Relaxed point defects in SrIn2Te2Se2 (Cccm)

Each is one defect in a periodic cell, named by the atoms that it adds and removes. Nearby atoms may have rearranged, and its site needn't be the most stable one. Unless it was free, the lattice is the bulk crystal's, which may come from another functional.

Br in place of one Se atom (BrIn16Se15Sr8Te16, atomic moments summing to 0.6 μB), relaxed in HSE06:
56
Lattice="-6.9838 0 11.3852 -6.9838 0 -11.3852 -6.9838 -11.4945 0" pbc="T T T"
Br -12.258 -8.628 -9.499
Se -8.728 -2.872 -9.369
Sr -10.351 -5.584 -8.516
Sr -7.112 -0.143 -8.517
Te -12.348 -10.729 -5.754
Te -12.092 -6.516 -5.751
In -10.387 -8.788 -5.715
In -14.052 -8.458 -5.704
Te -8.834 -4.985 -5.622
In -6.899 -3.026 -5.635
In -10.559 -2.723 -5.62
Te -8.624 -0.765 -5.622
Se -8.746 -8.656 -3.682
Se -15.705 -8.601 -3.685
Se -12.271 -2.912 -3.667
Se -5.205 -2.851 -3.665
Sr -13.902 -11.487 -2.838
Sr -10.53 -5.773 -2.838
Se -12.22 -8.622 -1.995
Se -8.719 -2.874 -1.992
In -17.433 -8.812 -0.263
In -7.021 -8.44 -0.3
Te -15.519 -10.788 0.002
Te -8.602 -10.774 -0.013
In -10.566 -8.809 0.023
In -13.883 -8.438 0.018
Te -15.84 -6.469 -0.001
Te -8.914 -6.465 0.009
Te -12.049 -4.992 0.015
Te -5.075 -5.01 0.026
In -14.04 -3.084 0
In -7.069 -3.087 0.023
In -10.384 -2.661 0.01
In -3.414 -2.665 -0.009
Te -5.409 -0.757 0.026
Te -12.385 -0.743 0.031
Se -12.228 -8.621 2.026
Se -8.736 -2.877 2.029
Sr -13.952 -11.476 2.863
Sr -10.503 -5.751 2.864
Se -15.684 -8.595 3.69
Se -8.739 -8.643 3.686
Se -12.255 -2.887 3.713
Se -5.186 -2.853 3.711
Te -12.335 -10.741 5.71
In -10.392 -8.781 5.703
In -14.044 -8.471 5.72
Te -12.101 -6.512 5.715
Te -8.843 -4.989 5.671
In -6.901 -3.038 5.664
In -10.556 -2.716 5.682
Te -8.611 -0.767 5.674
Sr -10.453 -5.661 8.531
Sr -6.994 -0.108 8.528
Se -12.214 -8.617 9.241
Se -8.72 -2.879 9.377

Br in place of one Se atom (BrIn16Se15Sr8Te16, charge -1), relaxed in HSE06:
56
Lattice="-6.9838 0 11.3852 -6.9838 0 -11.3852 -6.9838 -11.4945 0" pbc="T T T"
Se -8.739 -2.884 -9.36
Br -12.124 -8.685 -8.63
Sr -13.94 -11.388 -8.456
Sr -10.459 -5.811 -8.47
In -10.414 -8.788 -5.721
In -14.019 -8.465 -5.672
Te -8.829 -4.987 -5.656
In -6.894 -3.022 -5.682
In -10.554 -2.73 -5.666
Te -8.617 -0.768 -5.661
Te -12.096 -6.481 -5.58
Te -12.34 -10.771 -5.546
Se -15.702 -8.614 -3.682
Se -8.773 -8.649 -3.681
Se -12.219 -2.862 -3.661
Se -5.245 -2.905 -3.662
Sr -10.43 -5.779 -2.796
Sr -7.035 0.001 -2.785
Se -12.225 -8.629 -1.961
Se -8.73 -2.881 -1.979
In -17.824 -8.793 -0.238
In -6.645 -8.437 -0.216
Te -15.714 -10.682 -0.021
Te -8.505 -10.7 0
In -10.512 -8.802 0.01
In -13.947 -8.45 -0.001
Te -8.765 -6.558 -0.005
Te -15.954 -6.548 -0.018
Te -12.072 -4.99 0.018
Te -5.111 -5.001 0.039
In -14.069 -3.063 0.013
In -7.077 -3.068 0.035
In -10.4 -2.689 0.018
In -3.412 -2.688 0.018
Te -12.366 -0.755 0.04
Te -5.412 -0.764 0.038
Se -12.235 -8.619 1.969
Se -8.745 -2.87 2.033
Sr -14.083 -11.424 2.824
Sr -10.391 -5.769 2.818
Se -8.735 -8.626 3.741
Se -5.221 -2.915 3.713
Se -12.206 -2.835 3.714
Se -15.632 -8.597 3.762
Te -12.316 -10.784 5.575
Te -12.098 -6.475 5.573
In -10.424 -8.776 5.744
Te -8.843 -4.983 5.712
In -6.89 -3.037 5.711
In -10.553 -2.718 5.729
Te -8.602 -0.769 5.716
In -13.988 -8.48 5.808
Sr -13.879 -11.414 8.498
Sr -10.575 -5.826 8.489
Se -12.243 -8.615 8.77
Se -8.741 -2.87 9.399

Br in place of one Se atom (BrIn16Se15Sr8Te16, charge -2, atomic moments summing to 0.6 μB), loosely relaxed in HSE06:
56
Lattice="-6.9838 0 11.3852 -6.9838 0 -11.3852 -6.9838 -11.4945 0" pbc="T T T"
Se -8.716 -2.868 -9.374
Br -12.023 -8.654 -8.719
Sr -14.019 -11.439 -8.529
Sr -10.405 -5.849 -8.513
In -10.426 -8.785 -5.805
Te -12.354 -10.783 -5.653
In -14.028 -8.474 -5.72
Te -12.123 -6.471 -5.656
Te -8.846 -4.995 -5.669
In -6.893 -3.05 -5.698
In -10.559 -2.72 -5.676
Te -8.602 -0.78 -5.671
Se -15.709 -8.632 -3.73
Se -12.237 -2.879 -3.681
Se -5.231 -2.906 -3.686
Se -8.973 -8.692 -3.647
Sr -13.958 -11.482 -2.814
Sr -10.497 -5.797 -2.838
Se -12.247 -8.634 -2.015
Se -8.714 -2.88 -2.004
In -6.706 -8.373 -0.296
In -17.826 -8.873 -0.23
Te -15.905 -6.526 -0.053
Te -15.593 -10.723 -0.041
Te -8.584 -10.718 -0.033
In -10.546 -8.801 -0.026
In -13.942 -8.437 -0.03
Te -8.894 -6.509 -0.049
Te -12.108 -4.971 -0.026
Te -5.125 -5.042 0.029
In -7.071 -3.064 0.026
In -14.072 -3.028 -0.035
In -10.416 -2.684 -0.033
In -3.421 -2.717 0.016
Te -5.387 -0.772 0.031
Te -12.357 -0.703 -0.008
Se -12.24 -8.596 1.958
Se -8.775 -2.862 1.999
Sr -14.035 -11.33 2.816
Sr -10.422 -5.725 2.773
Se -8.737 -8.635 3.685
Se -5.198 -2.911 3.681
Se -12.216 -2.849 3.684
Se -15.495 -8.542 3.866
Te -12.075 -6.458 5.532
Te -12.298 -10.817 5.589
In -10.432 -8.781 5.684
Te -8.845 -4.985 5.673
In -6.884 -3.049 5.663
In -10.549 -2.714 5.691
Te -8.594 -0.769 5.669
In -13.939 -8.471 6.096
Sr -13.95 -11.444 8.493
Sr -10.58 -5.829 8.471
Se -12.452 -8.566 8.642
Se -8.771 -2.869 9.363

Br in place of one Se atom (BrIn16Se15Sr8Te16, charge -3), relaxed in HSE06:
56
Lattice="-6.9838 0 11.3852 -6.9838 0 -11.3852 -6.9838 -11.4945 0" pbc="T T T"
Se -8.71 -2.878 -9.357
Br -11.965 -8.632 -8.728
Sr -14.117 -11.423 -8.579
Sr -10.362 -5.884 -8.539
In -10.412 -8.784 -5.816
In -14.026 -8.477 -5.753
Te -12.345 -10.782 -5.698
Te -12.121 -6.472 -5.674
Te -8.853 -4.986 -5.664
In -6.883 -3.063 -5.697
In -10.562 -2.703 -5.673
Te -8.584 -0.785 -5.662
Se -15.642 -8.63 -3.711
Se -12.229 -2.871 -3.67
Se -5.228 -2.904 -3.681
Se -9.001 -8.678 -3.632
Sr -13.885 -11.473 -2.813
Sr -10.543 -5.786 -2.833
Se -12.253 -8.63 -2.032
Se -8.719 -2.883 -2.008
In -17.77 -8.945 -0.345
In -6.731 -8.353 -0.19
Te -15.8 -6.467 -0.052
Te -9.025 -6.455 -0.053
In -14.097 -2.982 -0.059
Te -15.451 -10.778 -0.038
Te -8.772 -10.837 -0.047
In -10.558 -8.791 -0.027
In -13.928 -8.434 -0.024
Te -5.152 -5.104 0.04
Te -12.156 -4.914 -0.04
In -7.08 -3.086 0.033
In -3.422 -2.777 0.025
In -10.434 -2.661 -0.045
Te -5.36 -0.837 0.04
Te -12.361 -0.646 -0.018
Se -12.238 -8.587 1.978
Se -8.8 -2.861 2
Sr -13.994 -11.334 2.816
Sr -10.471 -5.708 2.754
Se -8.79 -8.649 3.717
Se -5.195 -2.913 3.681
Se -12.213 -2.845 3.684
Se -15.448 -8.541 3.895
Te -12.067 -6.432 5.521
Te -12.295 -10.834 5.591
Te -8.846 -4.979 5.666
In -6.873 -3.058 5.674
In -10.547 -2.707 5.693
Te -8.582 -0.774 5.673
In -10.457 -8.776 5.792
In -13.919 -8.451 6.155
Sr -13.975 -11.35 8.516
Sr -10.562 -5.867 8.495
Se -12.389 -8.564 8.551
Se -8.803 -2.892 9.339

Nb in place of one In atom (In15NbSe16Sr8Te16, charge +2), loosely relaxed in r2SCAN+rVV10:
56
Lattice="-6.9838 0 11.3852 -6.9838 0 -11.3852 -6.9838 -11.4945 0" pbc="T T T"
Se -12.499 -8.646 -9.445
Se -8.718 -2.821 -9.394
Sr -10.323 -5.497 -8.492
Sr -6.998 -0.182 -8.477
Te -12.316 -10.718 -5.766
In -10.379 -8.748 -5.764
Te -12.117 -6.499 -5.82
In -14.061 -8.466 -5.737
Te -8.803 -4.982 -5.617
In -6.885 -3.006 -5.627
In -10.551 -2.722 -5.627
Te -8.633 -0.746 -5.647
Se -8.8 -8.657 -3.674
Se -15.658 -8.577 -3.652
Se -12.284 -2.927 -3.68
Se -5.164 -2.809 -3.669
Sr -13.946 -11.487 -2.885
Sr -10.564 -5.763 -2.903
Se -12.179 -8.599 -2.014
Se -8.717 -2.945 -2.024
Te -8.601 -10.794 -0.006
Te -15.65 -10.742 -0.007
In -17.596 -8.782 -0.008
In -10.544 -8.785 -0.008
Nb -6.966 -8.63 -0.013
In -13.889 -8.473 -0.004
Te -8.658 -6.562 -0.002
Te -15.892 -6.537 0.005
Te -12.098 -5.03 -0.001
Te -5.088 -4.999 -0.008
In -14.014 -3.047 -0.004
In -7.057 -3.045 -0.005
In -10.36 -2.747 -0.005
In -3.431 -2.703 -0.014
Te -12.294 -0.767 -0.006
Te -5.374 -0.735 -0.007
Se -12.176 -8.6 2.002
Se -8.717 -2.943 2.013
Sr -13.939 -11.477 2.872
Sr -10.561 -5.767 2.9
Se -15.648 -8.562 3.648
Se -8.79 -8.644 3.667
Se -12.271 -2.921 3.668
Se -5.151 -2.802 3.659
Te -8.802 -4.981 5.61
In -6.887 -3.004 5.604
In -10.551 -2.722 5.628
Te -8.635 -0.744 5.632
In -10.379 -8.747 5.749
In -14.062 -8.467 5.74
Te -12.315 -10.718 5.751
Te -12.116 -6.499 5.817
Sr -10.318 -5.512 8.486
Sr -7 -0.184 8.465
Se -12.49 -8.639 9.425
Se -8.709 -2.832 9.375

Nb in place of one In atom (In15NbSe16Sr8Te16, atomic moments summing to 1.7 μB), loosely relaxed in r2SCAN+rVV10:
56
Lattice="-6.9838 0 11.3852 -6.9838 0 -11.3852 -6.9838 -11.4945 0" pbc="T T T"
Se -12.18 -8.607 -9.354
Se -8.783 -2.859 -9.382
Sr -13.965 -11.477 -8.554
Sr -10.433 -5.752 -8.53
Te -12.324 -10.734 -5.723
In -10.391 -8.761 -5.724
In -14.056 -8.471 -5.701
Te -12.125 -6.498 -5.716
Te -8.843 -4.994 -5.675
In -6.91 -3.023 -5.688
In -10.575 -2.727 -5.669
Te -8.636 -0.756 -5.697
Se -15.693 -8.619 -3.666
Se -8.759 -8.624 -3.681
Se -12.26 -2.884 -3.67
Se -5.242 -2.874 -3.673
Sr -6.973 0.001 -2.864
Sr -10.507 -5.766 -2.845
Se -12.206 -8.71 -2.027
Se -8.776 -2.918 -2.032
Te -15.622 -10.765 -0.005
Te -8.281 -10.41 -0.007
In -17.505 -8.765 -0.009
In -10.516 -8.808 -0.004
In -13.86 -8.509 -0.01
Nb -6.628 -8.029 -0.028
Te -15.792 -6.511 -0.007
Te -8.908 -6.434 -0.01
Te -12.193 -5.05 -0.004
Te -5.23 -5.148 0.008
In -7.147 -3.135 0.001
In -14.08 -3.03 -0.004
In -10.438 -2.805 -0.005
In -3.447 -2.797 -0.018
Te -5.404 -0.871 -0.005
Te -12.325 -0.802 -0.006
Se -12.213 -8.704 2.015
Se -8.785 -2.916 2.03
Sr -10.496 -5.762 2.835
Sr -13.946 -11.484 2.855
Se -15.686 -8.61 3.662
Se -8.75 -8.619 3.678
Se -12.248 -2.872 3.664
Se -5.229 -2.867 3.67
Te -12.326 -10.736 5.716
In -10.391 -8.763 5.713
In -14.055 -8.47 5.706
Te -12.124 -6.497 5.698
Te -8.848 -4.992 5.673
In -6.91 -3.026 5.672
In -10.575 -2.726 5.675
Te -8.635 -0.757 5.684
Sr -13.981 -11.483 8.545
Sr -10.457 -5.759 8.524
Se -12.168 -8.606 9.313
Se -8.77 -2.861 9.359

Nb in place of one In atom (In15NbSe16Sr8Te16, charge -2), loosely relaxed in r2SCAN+rVV10:
56
Lattice="-6.9838 0 11.3852 -6.9838 0 -11.3852 -6.9838 -11.4945 0" pbc="T T T"
Se -8.642 -2.816 -9.358
Se -12.595 -8.318 -8.973
Sr -13.92 -11.403 -8.56
Sr -10.529 -5.909 -8.535
In -10.49 -8.732 -5.751
Te -12.389 -10.73 -5.69
In -14.109 -8.44 -5.654
Te -8.882 -4.982 -5.71
In -6.93 -3.018 -5.727
In -10.591 -2.703 -5.686
Te -8.645 -0.741 -5.687
Te -12.19 -6.438 -5.578
Se -8.839 -8.633 -3.749
Se -5.281 -2.897 -3.68
Se -12.244 -2.819 -3.665
Se -15.793 -8.633 -3.64
Sr -10.347 -5.889 -2.778
Sr -6.919 -0.068 -2.812
Se -12.262 -8.755 -2.059
Se -8.684 -2.99 -2.029
Te -15.49 -10.869 -0.006
Te -8.158 -10.34 -0.001
In -17.643 -8.979 -0.006
In -10.54 -8.841 0.01
In -13.888 -8.54 -0.004
Nb -6.374 -8.19 -0.002
Te -8.669 -6.639 0.009
Te -15.769 -6.535 -0.004
Te -5.106 -5.181 0.001
Te -12.087 -5.111 -0.005
In -7.031 -3.187 0.007
In -13.973 -3.067 0.008
In -3.328 -2.851 -0.002
In -10.345 -2.847 0.004
Te -5.3 -0.909 0.003
Te -12.201 -0.802 0.009
Se -8.687 -2.985 2.039
Se -12.279 -8.75 2.065
Sr -10.365 -5.879 2.782
Sr -6.932 -0.055 2.812
Se -15.782 -8.624 3.638
Se -8.825 -8.63 3.747
Se -5.271 -2.873 3.681
Se -12.232 -2.825 3.665
Te -12.184 -6.441 5.581
Te -12.395 -10.732 5.695
In -10.488 -8.739 5.738
In -14.11 -8.436 5.664
Te -8.872 -4.984 5.708
In -6.93 -3.008 5.717
In -10.589 -2.714 5.697
Te -8.654 -0.739 5.696
Sr -10.525 -5.905 8.53
Sr -13.918 -11.416 8.566
Se -12.603 -8.294 8.968
Se -8.631 -2.822 9.364

Nb in place of one In atom (In15NbSe16Sr8Te16, charge -1, atomic moments summing to 0.8 μB), loosely relaxed in r2SCAN+rVV10:
56
Lattice="-6.9838 0 11.3852 -6.9838 0 -11.3852 -6.9838 -11.4945 0" pbc="T T T"
Se -8.679 -2.852 -9.356
Se -12.534 -8.517 -9.024
Sr -13.947 -11.459 -8.528
Sr -10.476 -5.875 -8.524
Te -12.384 -10.738 -5.677
In -10.467 -8.751 -5.745
In -14.102 -8.458 -5.68
Te -8.877 -4.981 -5.704
In -6.93 -3.016 -5.717
In -10.6 -2.716 -5.69
Te -8.66 -0.751 -5.683
Te -12.178 -6.466 -5.646
Se -8.827 -8.63 -3.729
Se -12.253 -2.857 -3.666
Se -5.284 -2.892 -3.673
Se -15.761 -8.63 -3.64
Sr -10.389 -5.847 -2.816
Sr -6.964 -0.069 -2.821
Se -12.185 -8.717 -2.024
Se -8.698 -2.96 -2.029
Te -15.559 -10.766 -0.004
Te -8.251 -10.447 0.006
In -17.579 -8.762 -0.002
In -10.491 -8.79 0.012
In -13.854 -8.508 -0.006
Nb -6.42 -8.271 0
Te -8.662 -6.574 0.005
Te -15.703 -6.461 -0.003
Te -5.107 -5.181 -0.002
Te -12.064 -5.059 -0.004
In -7.062 -3.204 0.01
In -14 -3.061 0.007
In -10.353 -2.783 0
In -3.353 -2.808 0.002
Te -5.352 -0.907 0.006
Te -12.248 -0.785 0.005
Se -12.204 -8.708 2.032
Se -8.708 -2.954 2.038
Sr -10.403 -5.843 2.817
Sr -6.972 -0.048 2.823
Se -15.753 -8.621 3.64
Se -8.821 -8.634 3.729
Se -12.243 -2.854 3.661
Se -5.271 -2.876 3.67
Te -12.171 -6.467 5.647
Te -12.388 -10.735 5.684
In -10.466 -8.756 5.738
In -14.102 -8.452 5.687
Te -8.869 -4.984 5.698
In -6.93 -3.012 5.704
In -10.598 -2.722 5.696
Te -8.661 -0.75 5.689
Sr -13.953 -11.463 8.538
Sr -10.466 -5.879 8.519
Se -12.55 -8.498 9.021
Se -8.673 -2.849 9.365

Nb in place of one In atom (In15NbSe16Sr8Te16, charge +1, atomic moments summing to 0.9 μB), loosely relaxed in r2SCAN+rVV10:
56
Lattice="-6.9838 0 11.3852 -6.9838 0 -11.3852 -6.9838 -11.4945 0" pbc="T T T"
Se -12.359 -8.644 -9.394
Se -8.724 -2.834 -9.385
Sr -10.353 -5.545 -8.505
Sr -7.011 -0.131 -8.518
Te -12.32 -10.719 -5.761
In -10.381 -8.753 -5.758
Te -12.107 -6.492 -5.774
In -14.054 -8.457 -5.724
Te -8.622 -0.746 -5.653
Te -8.804 -4.981 -5.634
In -6.88 -3.005 -5.648
In -10.548 -2.72 -5.625
Se -8.785 -8.651 -3.681
Se -15.669 -8.574 -3.654
Se -12.273 -2.913 -3.672
Se -5.167 -2.819 -3.68
Sr -13.933 -11.455 -2.869
Sr -10.492 -5.81 -2.861
Se -12.251 -8.641 -2.031
Se -8.726 -2.949 -2.03
Te -15.664 -10.763 -0.008
Te -8.555 -10.686 -0.007
In -17.558 -8.76 -0.009
In -10.596 -8.793 0
Nb -6.812 -8.561 -0.009
In -13.917 -8.497 -0.009
Te -8.728 -6.617 -0.002
Te -15.86 -6.513 -0.001
Te -12.119 -5.055 -0.007
Te -5.098 -5.008 -0.009
In -14.027 -3.059 -0.009
In -7.08 -3.075 -0.002
In -10.376 -2.787 -0.008
In -3.424 -2.705 -0.012
Te -12.301 -0.801 -0.008
Te -5.387 -0.768 -0.004
Se -12.259 -8.633 2.024
Se -8.733 -2.95 2.018
Sr -13.926 -11.438 2.859
Sr -10.497 -5.808 2.852
Se -15.66 -8.566 3.651
Se -8.776 -8.643 3.677
Se -12.26 -2.903 3.659
Se -5.155 -2.81 3.668
Te -8.805 -4.979 5.618
In -6.88 -3.005 5.626
In -10.547 -2.718 5.623
Te -8.621 -0.745 5.639
In -10.38 -8.755 5.746
In -14.055 -8.458 5.727
Te -12.319 -10.721 5.755
Te -12.107 -6.494 5.764
Sr -10.349 -5.56 8.491
Sr -7.018 -0.129 8.506
Se -12.359 -8.636 9.374
Se -8.72 -2.84 9.366

Nb in place of one In atom (In15NbSe16Sr8Te16, charge +2), loosely relaxed in HSE06:
56
Lattice="-6.9838 0 11.3852 -6.9838 0 -11.3852 -6.9838 -11.4945 0" pbc="T T T"
Se -12.52 -8.642 -9.469
Se -8.716 -2.82 -9.414
Sr -10.322 -5.49 -8.49
Sr -6.997 -0.19 -8.475
Te -12.332 -10.713 -5.765
In -10.385 -8.759 -5.763
Te -12.104 -6.5 -5.813
In -14.057 -8.452 -5.739
Te -8.819 -4.975 -5.618
In -6.888 -3.02 -5.628
In -10.547 -2.708 -5.629
Te -8.616 -0.755 -5.646
Se -8.8 -8.652 -3.691
Se -15.659 -8.576 -3.675
Se -12.282 -2.928 -3.699
Se -5.166 -2.811 -3.688
Sr -13.94 -11.487 -2.885
Sr -10.561 -5.764 -2.905
Se -12.176 -8.602 -1.99
Se -8.718 -2.94 -2.007
Te -8.553 -10.762 -0.008
Te -15.643 -10.73 -0.009
In -17.607 -8.798 -0.007
In -10.536 -8.796 -0.006
Nb -6.967 -8.617 -0.011
In -13.893 -8.462 -0.004
Te -15.92 -6.557 0.003
Te -8.636 -6.581 -0.007
Te -12.082 -5.022 -0.004
Te -5.086 -5 -0.007
In -14.008 -3.057 -0.004
In -7.06 -3.061 -0.004
In -10.364 -2.735 -0.005
In -3.436 -2.701 -0.012
Te -12.306 -0.772 -0.007
Te -5.391 -0.75 -0.005
Se -12.176 -8.601 1.982
Se -8.719 -2.939 1.997
Sr -13.935 -11.473 2.871
Sr -10.558 -5.763 2.898
Se -15.647 -8.562 3.67
Se -8.79 -8.638 3.686
Se -12.267 -2.919 3.688
Se -5.151 -2.801 3.678
Te -8.818 -4.974 5.609
In -6.888 -3.019 5.604
In -10.546 -2.707 5.633
Te -8.614 -0.753 5.632
Te -12.332 -10.718 5.748
In -10.387 -8.761 5.746
In -14.057 -8.455 5.744
Te -12.105 -6.501 5.808
Sr -10.317 -5.507 8.483
Sr -6.999 -0.195 8.461
Se -8.709 -2.83 9.398
Se -12.513 -8.635 9.451

Nb in place of one In atom (In15NbSe16Sr8Te16, charge +1, atomic moments summing to 0.9 μB), relaxed in HSE06:
56
Lattice="-6.9838 0 11.3852 -6.9838 0 -11.3852 -6.9838 -11.4945 0" pbc="T T T"
Se -12.37 -8.647 -9.418
Se -8.726 -2.837 -9.408
Sr -10.355 -5.544 -8.504
Sr -7.012 -0.135 -8.515
Te -12.338 -10.717 -5.757
In -10.387 -8.767 -5.756
Te -12.092 -6.494 -5.765
In -14.048 -8.444 -5.724
Te -8.608 -0.753 -5.653
Te -8.821 -4.974 -5.632
In -6.884 -3.019 -5.65
In -10.545 -2.707 -5.626
Se -8.783 -8.651 -3.701
Se -15.671 -8.575 -3.678
Se -12.273 -2.914 -3.693
Se -5.171 -2.823 -3.698
Sr -13.932 -11.459 -2.868
Sr -10.49 -5.81 -2.854
Se -12.24 -8.647 -2.009
Se -8.729 -2.943 -2.007
Te -15.645 -10.746 -0.007
Te -8.516 -10.642 -0.005
In -17.563 -8.776 -0.008
In -10.583 -8.805 -0.001
In -13.911 -8.481 -0.008
Nb -6.809 -8.536 -0.009
Te -8.734 -6.641 -0.003
Te -15.876 -6.529 -0.001
Te -12.11 -5.049 -0.009
Te -5.091 -5.015 -0.007
In -14.02 -3.067 -0.007
In -7.076 -3.089 -0.002
In -10.388 -2.772 -0.008
In -3.433 -2.699 -0.01
Te -12.319 -0.795 -0.007
Te -5.403 -0.774 -0.002
Se -12.247 -8.641 2.001
Se -8.735 -2.941 1.996
Sr -10.494 -5.803 2.844
Sr -13.928 -11.44 2.858
Se -15.659 -8.567 3.673
Se -8.771 -8.641 3.695
Se -12.257 -2.903 3.679
Se -5.157 -2.811 3.687
Te -8.822 -4.974 5.619
In -6.885 -3.018 5.624
In -10.545 -2.706 5.628
Te -8.609 -0.751 5.638
Te -12.338 -10.72 5.746
In -10.387 -8.768 5.739
In -14.048 -8.446 5.729
Te -12.092 -6.494 5.754
Sr -10.352 -5.562 8.492
Sr -7.018 -0.138 8.503
Se -12.368 -8.638 9.4
Se -8.722 -2.844 9.391

Nb in place of one In atom (In15NbSe16Sr8Te16, atomic moments summing to 1.6 μB), loosely relaxed in HSE06:
56
Lattice="-6.9838 0 11.3852 -6.9838 0 -11.3852 -6.9838 -11.4945 0" pbc="T T T"
Se -12.181 -8.596 -9.362
Se -8.792 -2.873 -9.398
Sr -13.966 -11.467 -8.557
Sr -10.44 -5.761 -8.537
Te -12.336 -10.731 -5.719
In -10.392 -8.775 -5.723
In -14.05 -8.462 -5.702
Te -12.109 -6.507 -5.715
Te -8.861 -4.987 -5.68
In -6.914 -3.034 -5.693
In -10.569 -2.712 -5.674
Te -8.62 -0.76 -5.699
Se -15.693 -8.622 -3.689
Se -8.756 -8.624 -3.697
Se -12.255 -2.883 -3.692
Se -5.243 -2.876 -3.695
Sr -6.975 -0.005 -2.864
Sr -10.509 -5.764 -2.84
Se -12.205 -8.708 -2.006
Se -8.771 -2.915 -2.015
Te -15.607 -10.755 -0.008
Te -8.273 -10.372 -0.006
In -17.513 -8.773 -0.007
In -10.512 -8.815 -0.004
In -13.863 -8.497 -0.009
Nb -6.629 -8.037 -0.015
Te -15.797 -6.516 -0.008
Te -8.891 -6.485 -0.008
Te -5.225 -5.144 -0.001
Te -12.187 -5.028 -0.006
In -7.142 -3.149 0
In -14.086 -3.039 -0.003
In -10.436 -2.783 -0.005
In -3.457 -2.783 -0.013
Te -5.43 -0.881 -0.005
Te -12.343 -0.801 -0.005
Se -12.21 -8.704 1.994
Se -8.777 -2.914 2.011
Sr -10.497 -5.757 2.829
Sr -13.949 -11.486 2.853
Se -15.684 -8.612 3.683
Se -8.744 -8.614 3.691
Se -12.241 -2.87 3.685
Se -5.23 -2.866 3.689
Te -12.336 -10.732 5.714
In -10.391 -8.776 5.706
In -14.051 -8.462 5.707
Te -12.109 -6.507 5.696
Te -8.863 -4.987 5.677
In -6.914 -3.036 5.672
In -10.568 -2.711 5.68
Te -8.618 -0.76 5.686
Sr -13.979 -11.478 8.547
Sr -10.46 -5.774 8.527
Se -12.173 -8.594 9.335
Se -8.783 -2.876 9.381

Nb in place of one In atom (In15NbSe16Sr8Te16, charge -1, atomic moments summing to 0.8 μB), loosely relaxed in HSE06:
56
Lattice="-6.9838 0 11.3852 -6.9838 0 -11.3852 -6.9838 -11.4945 0" pbc="T T T"
Se -8.692 -2.858 -9.382
Se -12.597 -8.458 -9.006
Sr -13.939 -11.425 -8.529
Sr -10.494 -5.897 -8.52
In -10.478 -8.766 -5.761
Te -12.405 -10.728 -5.679
In -14.108 -8.442 -5.708
Te -8.889 -4.978 -5.701
In -6.93 -3.034 -5.712
In -10.596 -2.708 -5.685
Te -8.643 -0.768 -5.687
Te -12.169 -6.477 -5.638
Se -15.752 -8.63 -3.666
Se -8.863 -8.644 -3.743
Se -12.258 -2.851 -3.683
Se -5.279 -2.892 -3.69
Sr -10.371 -5.858 -2.804
Sr -6.962 -0.066 -2.825
Se -12.144 -8.715 -1.992
Se -8.688 -2.949 -2.013
Te -15.522 -10.749 -0.003
Te -8.238 -10.447 0.003
In -17.593 -8.805 0.002
In -10.449 -8.795 0.008
In -13.836 -8.489 -0.005
Nb -6.384 -8.31 -0.003
Te -8.649 -6.602 0.006
Te -15.72 -6.485 -0.001
Te -5.103 -5.165 -0.002
Te -12.042 -5.043 -0.006
In -7.059 -3.207 0.007
In -14.001 -3.079 0.005
In -10.35 -2.765 -0.001
In -3.361 -2.794 0.002
Te -5.369 -0.918 0.007
Te -12.273 -0.793 0.003
Se -12.157 -8.707 1.996
Se -8.697 -2.945 2.018
Sr -10.384 -5.85 2.806
Sr -6.969 -0.042 2.828
Se -15.738 -8.62 3.666
Se -8.852 -8.642 3.742
Se -5.265 -2.875 3.687
Se -12.245 -2.847 3.682
Te -12.163 -6.478 5.639
Te -12.409 -10.728 5.688
In -10.478 -8.771 5.749
In -14.107 -8.438 5.72
Te -8.882 -4.978 5.697
In -6.929 -3.03 5.698
In -10.595 -2.712 5.697
Te -8.644 -0.767 5.693
Sr -13.948 -11.432 8.537
Sr -10.489 -5.903 8.517
Se -12.611 -8.442 9.002
Se -8.687 -2.855 9.388

Nb in place of one In atom (In15NbSe16Sr8Te16, charge -2), loosely relaxed in HSE06:
56
Lattice="-6.9838 0 11.3852 -6.9838 0 -11.3852 -6.9838 -11.4945 0" pbc="T T T"
Se -8.644 -2.826 -9.377
Se -12.631 -8.281 -8.977
Sr -13.908 -11.367 -8.569
Sr -10.541 -5.934 -8.536
In -10.49 -8.75 -5.759
Te -12.414 -10.714 -5.692
In -14.111 -8.422 -5.679
Te -8.897 -4.975 -5.71
In -6.932 -3.032 -5.73
In -10.59 -2.695 -5.683
Te -8.631 -0.757 -5.695
Te -12.169 -6.456 -5.581
Se -8.855 -8.639 -3.756
Se -15.78 -8.631 -3.663
Se -5.284 -2.895 -3.7
Se -12.25 -2.817 -3.681
Sr -10.333 -5.894 -2.772
Sr -6.919 -0.067 -2.811
Se -12.227 -8.76 -2.018
Se -8.683 -2.988 -2.015
Te -15.471 -10.851 -0.004
Te -8.122 -10.321 -0.001
In -17.685 -9.008 -0.007
In -10.495 -8.842 0.009
In -13.885 -8.522 -0.004
Nb -6.381 -8.171 -0.003
Te -8.668 -6.628 0.008
Te -15.786 -6.546 -0.002
Te -5.101 -5.179 0.001
Te -12.056 -5.101 -0.002
In -7.043 -3.216 0.007
In -13.971 -3.091 0.008
In -10.348 -2.831 0.002
In -3.329 -2.847 0.001
Te -5.334 -0.952 0.006
Te -12.23 -0.821 0.004
Se -12.242 -8.755 2.022
Se -8.69 -2.982 2.023
Sr -10.349 -5.883 2.777
Sr -6.93 -0.051 2.814
Se -15.763 -8.622 3.664
Se -5.271 -2.872 3.698
Se -12.233 -2.821 3.682
Se -8.839 -8.634 3.755
Te -12.163 -6.458 5.583
Te -12.416 -10.715 5.698
In -10.489 -8.755 5.744
In -14.11 -8.419 5.695
Te -8.886 -4.977 5.707
In -6.932 -3.024 5.715
In -10.587 -2.704 5.697
Te -8.635 -0.755 5.703
Sr -10.539 -5.932 8.532
Sr -13.91 -11.382 8.573
Se -12.643 -8.256 8.971
Se -8.636 -2.829 9.385
